Relaxed surfaces of PdTe2 (P-3m1)

Miller indices refer to the conventional cell with roughly a = 4.0 Å, c = 5.2 Å. A slab's termination, or an adsorbate's site, needn't be the most stable one. Unless it was free, the lattice is the bulk crystal's, which may come from another functional.

A (0001) slab (2 Pd and 4 Te atoms), relaxed in RPBE:
6
Lattice="4.0705 0 0 -2.0352 3.5251 0 0 0 22.3108" pbc="T T F"
Te 2.035 1.175 7.019
Pd 0 0 8.423
Te 0 2.35 9.798
Te 2.035 1.175 12.513
Pd 0 0 13.887
Te 0 2.35 15.292

A (0001) slab with O added as an adsorbate (1 O, 6 Pd and 12 Te atoms), relaxed in RPBE with the first 9 atoms held:
19
Lattice="0 7.0503 0 -6.1057 3.5251 0 0 0 22.3108" pbc="T T F"
Te -2.035 1.175 5.769
Te -4.07 4.7 5.769
Te 0 4.7 5.769
Pd 0 0 7.173
Pd -2.035 3.525 7.173
Pd -4.07 7.05 7.173
Te -4.07 2.35 8.548
Te 0 2.35 8.548
Te -2.035 5.875 8.548
Te -1.887 1.089 10.971
Te -3.948 4.749 11.416
Te -6.087 8.095 11.416
Pd -6.088 3.515 12.581
Pd -2.032 3.373 12.68
Pd -3.937 7.124 12.68
Te -4.102 2.368 14.03
Te -0.286 2.101 14.227
Te -1.963 6.247 14.227
O -1.556 0.898 15.341

A (0001) slab with O added as an adsorbate (1 O, 6 Pd and 12 Te atoms), relaxed in RPBE with the first 9 atoms held:
19
Lattice="0 7.0503 0 -6.1057 3.5251 0 0 0 22.3108" pbc="T T F"
Te -2.035 1.175 5.769
Te -4.07 4.7 5.769
Te 0 4.7 5.769
Pd 0 0 7.173
Pd -2.035 3.525 7.173
Pd -4.07 7.05 7.173
Te -4.07 2.35 8.548
Te 0 2.35 8.548
Te -2.035 5.875 8.548
Te -0.225 4.83 11.064
Te -4.122 4.784 11.328
Te -2.133 8.228 11.328
Pd -4.249 7.153 12.539
Pd -2.08 3.577 12.624
Pd -0.067 7.063 12.624
Te -0.043 2.43 13.986
Te -4.161 9.398 13.986
Te -1.639 5.646 14.335
O -0.217 4.825 15.334

A (0001) slab (6 Pd and 12 Te atoms), relaxed in RPBE with the first 9 atoms held:
18
Lattice="0 7.0503 0 -6.1057 3.5251 0 0 0 22.3108" pbc="T T F"
Te -2.035 1.175 5.769
Te -4.07 4.7 5.769
Te 0 4.7 5.769
Pd 0 0 7.173
Pd -2.035 3.525 7.173
Pd -4.07 7.05 7.173
Te -4.07 2.35 8.548
Te 0 2.35 8.548
Te -2.035 5.875 8.548
Te -1.999 1.154 11.263
Te -4.034 4.679 11.259
Te -6.069 8.205 11.259
Pd -6.069 3.504 12.632
Pd -1.999 3.504 12.632
Pd -4.034 7.029 12.632
Te -4.037 2.331 14.04
Te -6.07 5.857 14.039
Te -2.002 5.853 14.039

A (0001) slab with O2H added as an adsorbate (1 H, 2 O, 6 Pd and 12 Te atoms), relaxed in RPBE with the first 9 atoms held:
21
Lattice="0 7.0503 0 -6.1057 3.5251 0 0 0 22.3108" pbc="T T F"
Te -2.035 1.175 5.769
Te -4.07 4.7 5.769
Te 0 4.7 5.769
Pd 0 0 7.173
Pd -2.035 3.525 7.173
Pd -4.07 7.05 7.173
Te -4.07 2.35 8.548
Te 0 2.35 8.548
Te -2.035 5.875 8.548
Te -2.035 8.042 11.123
Te -4.035 4.655 11.3
Te -0.021 4.657 11.334
Pd -2.04 3.411 12.578
Pd -0.008 7.041 12.646
Pd -4.052 7.03 12.659
Te -4.062 2.358 14.009
Te -0.014 2.352 14.011
Te -2.026 5.972 14.143
O -2.345 7.3 15.8
H -0.82 0.578 16.897
O -1.496 6.922 16.929
